Relaxed surfaces of Ba6Zn2O (P21/c)

Miller indices refer to the conventional cell with roughly a = 7.7 Å, b = 8.4 Å, c = 13.4 Å, beta = 124.0°. A slab's termination, or an adsorbate's site, needn't be the most stable one. Unless it was free, the lattice is the bulk crystal's, which may come from another functional.

A (10-1) slab (36 Ba, 6 O and 12 Zn atoms, net moment 5.1 μB), relaxed in r2SCAN+rVV10:
54
Lattice="8.1904 0 0 0 11.0454 0 0 0 38.1138" pbc="T T F"
Ba 0.643 0.025 7.911
Ba 1.052 5.634 7.996
Ba 4.596 7.73 8.545
Ba 4.205 3.253 9.028
O 3.367 5.649 9.094
Zn 7.872 2.858 9.519
Zn 0.13 8.341 9.978
Ba 6.583 5.622 11.249
Ba 6.463 10.998 11.197
Ba 2.571 6.072 11.544
Ba 2.39 10.433 11.739
Zn 4.272 2.703 12.457
Ba 0.775 2.574 12.6
Zn 4.866 8.252 12.686
O 0.112 0.129 13.35
Ba 7.996 8.574 13.967
Ba 5.95 0.795 14.742
Ba 5.495 4.843 14.88
Ba 1.562 0.599 15.638
Ba 1.645 5.185 15.832
Ba 4.039 8.219 16.044
Zn 7.562 2.926 16.861
O 4.092 5.681 17.061
Zn 0.732 8.481 17.234
Ba 4.296 3.124 18.072
Ba 6.499 6.354 18.452
Ba 6.71 10.527 18.786
Ba 2.615 6.412 19.328
Ba 2.404 10.585 19.662
Ba 0.201 2.769 20.041
Zn 4.827 8.457 20.88
O 8.187 0.212 21.053
Zn 3.467 2.967 21.252
Ba 8.134 8.72 22.069
Ba 5.74 0.708 22.281
Ba 5.657 5.295 22.475
Ba 1.4 1.05 23.233
Ba 1.855 5.098 23.371
Ba 3.9 8.364 24.147
O 4.207 5.765 24.764
Zn 0.771 8.687 25.427
Ba 4.87 3.319 25.514
Zn 0.177 3.19 25.657
Ba 6.485 6.505 26.374
Ba 6.667 10.867 26.57
Ba 2.488 0.272 26.865
Ba 2.368 5.941 26.917
Zn 4.225 8.598 28.135
Zn 3.777 3.035 28.595
O 7.462 0.245 29.02
Ba 0.109 2.64 29.085
Ba 0.501 9.209 29.569
Ba 5.148 0.26 30.118
Ba 4.738 5.868 30.202

A (12-1) slab (36 Ba, 6 O and 12 Zn atoms, net moment 2.7 μB), relaxed in r2SCAN+rVV10 with the first 20 atoms held:
54
Lattice="11.0454 0 0 0.2117 17.388 0 0 0 26.3828" pbc="T T F"
Zn 2.961 16.011 11.258
Ba 2.68 5.959 11.512
O 0.106 6.765 11.741
Ba 8.577 7.571 11.97
Zn 8.508 14.907 12.224
Ba 6.285 12.132 12.666
Zn 2.933 10.242 12.82
Ba 8.149 0.815 13.005
Ba 10.618 12.234 12.974
Ba 10.548 4.465 13.214
Ba 6.215 4.152 13.3
O 5.576 1.454 13.547
Ba 5.148 16.143 13.795
Ba 0.815 15.83 13.881
Ba 3.002 2.092 14.09
Ba 0.745 8.061 14.121
Zn 8.43 10.053 14.275
Ba 5.078 8.163 14.429
Zn 2.855 5.388 14.87
Ba 2.786 12.724 15.125
Ba 2.153 0.199 7.705
Ba 8.813 1.043 8.087
O 10.969 0.046 8.658
Ba 6.085 5.104 8.876
Zn 8.206 8.065 8.872
Ba 7.979 11.566 9.034
Ba 10.632 5.375 9.24
Zn 2.727 3.375 9.483
Ba 10.785 15.114 9.646
Ba 6.171 14.859 9.799
Ba 5.033 9.38 10.135
O 5.751 12.101 10.087
Ba 0.525 9.024 10.286
Ba 3.182 12.69 10.329
Zn 8.343 3.298 10.687
Ba 5.033 1.369 10.832
Ba 0.574 1.322 10.874
Ba 8.589 14.137 15.357
O 0.184 13.43 15.465
Zn 8.404 4.234 15.94
Ba 6.043 1.586 16.286
Zn 2.952 16.93 16.31
Ba 10.458 1.478 16.61
Ba 8.229 7.579 16.656
Ba 10.785 11.204 16.853
O 5.582 8.173 17.003
Ba 6.293 10.842 16.982
Zn 8.383 16.6 17.201
Ba 0.72 5.277 17.378
Ba 5.147 5.589 17.395
Ba 0.596 14.834 17.721
Ba 3.28 8.785 18.007
Ba 5.246 15.087 18.079
Zn 3.099 12.229 18.223
